Relaxed crystal structures

AcNiSn3 (Cmmm), relaxed in r2SCAN:
{"group": "Cmmm", "cell": {"a": 4.585, "b": 24.284, "c": 4.599}, "sites": [["Ac", "4i", 0, 0.1683, 0], ["Ni", "4j", 0, 0.3912, 0.5], ["Sn", "4i", 0, 0.4412, 0], ["Sn", "4j", 0, 0.059, 0.5], ["Sn", "4j", 0, 0.2865, 0.5]]}

Mg2NiPtSn2 (P-4m2), relaxed in r2SCAN:
{"group": "P-4m2", "cell": {"a": 4.367, "c": 6.21}, "sites": [["Ni", "1a", 0, 0, 0], ["Pt", "1c", 0.5, 0.5, 0.5], ["Sn", "2g", 0, 0.5, 0.2296], ["Mg", "2g", 0, 0.5, 0.7469]]}

NiPtIn2Sn2 (P-4m2), relaxed in r2SCAN:
{"group": "P-4m2", "cell": {"a": 4.443, "c": 6.345}, "sites": [["Ni", "1a", 0, 0, 0], ["Pt", "1c", 0.5, 0.5, 0.5], ["Sn", "2g", 0, 0.5, 0.2372], ["In", "2g", 0, 0.5, 0.7601]]}

Mg3NiPt2Sn3 (I-4m2), relaxed in r2SCAN:
{"group": "I-4m2", "cell": {"a": 4.392, "c": 18.739}, "sites": [["Ni", "2a", 0, 0, 0], ["Pt", "4e", 0, 0, 0.3349], ["Sn", "4f", 0, 0.5, 0.0765], ["Sn", "2d", 0, 0.5, 0.75], ["Mg", "4f", 0, 0.5, 0.9177], ["Mg", "2c", 0, 0.5, 0.25]]}

Mg3NiPt2Sn3 (I-4m2), relaxed in LDA:
{"group": "I-4m2", "cell": {"a": 4.332, "c": 18.51}, "sites": [["Ni", "2a", 0, 0, 0], ["Pt", "4e", 0, 0, 0.3353], ["Sn", "4f", 0, 0.5, 0.0762], ["Sn", "2d", 0, 0.5, 0.75], ["Mg", "4f", 0, 0.5, 0.9182], ["Mg", "2c", 0, 0.5, 0.25]]}

Mg3NiPt2Sn3 (P3m1), relaxed in r2SCAN:
{"group": "P3m1", "cell": {"a": 4.398, "c": 10.78}, "sites": [["Ni", "1a", 0, 0, 0], ["Pt", "1c", "2/3", "1/3", 0.3298], ["Pt", "1b", "1/3", "2/3", 0.6696], ["Sn", "1a", 0, 0, 0.2383], ["Sn", "1c", "2/3", "1/3", 0.5828], ["Sn", "1b", "1/3", "2/3", 0.9266], ["Mg", "1a", 0, 0, 0.7579], ["Mg", "1c", "2/3", "1/3", 0.0757], ["Mg", "1b", "1/3", "2/3", 0.4155]]}

Mg3NiPd2Sn3 (I-4m2), relaxed in r2SCAN:
{"group": "I-4m2", "cell": {"a": 4.389, "c": 18.778}, "sites": [["Ni", "2a", 0, 0, 0], ["Pd", "4e", 0, 0, 0.3348], ["Sn", "4f", 0, 0.5, 0.0763], ["Sn", "2d", 0, 0.5, 0.75], ["Mg", "4f", 0, 0.5, 0.9177], ["Mg", "2c", 0, 0.5, 0.25]]}

NiPt2Zn3Sn3 (I-4m2), relaxed in r2SCAN:
{"group": "I-4m2", "cell": {"a": 4.273, "c": 18.409}, "sites": [["Ni", "2a", 0, 0, 0], ["Pt", "4e", 0, 0, 0.336], ["Sn", "4f", 0, 0.5, 0.0758], ["Sn", "2d", 0, 0.5, 0.75], ["Zn", "4f", 0, 0.5, 0.921], ["Zn", "2c", 0, 0.5, 0.25]]}

Mg3NiPt2Sn3 (Imm2), relaxed in r2SCAN:
{"group": "Imm2", "cell": {"a": 4.393, "b": 13.187, "c": 6.247}, "sites": [["Ni", "2a", 0, 0, 0], ["Pt", "4d", 0, 0.3341, 0.0001], ["Sn", "2b", 0, 0.5, 0.2694], ["Sn", "4d", 0, 0.1607, 0.2398], ["Mg", "2b", 0, 0.5, 0.7509], ["Mg", "4d", 0, 0.1654, 0.7498]]}

Mg3NiPt2Sn3 (P-62m), relaxed in r2SCAN:
{"group": "P-62m", "cell": {"a": 7.431, "c": 3.407}, "sites": [["Mg", "3g", 0.6068, 0, 0.5], ["Sn", "3f", 0.2668, 0, 0], ["Ni", "1b", 0, 0, 0.5], ["Pt", "2c", "1/3", "2/3", 0]]}
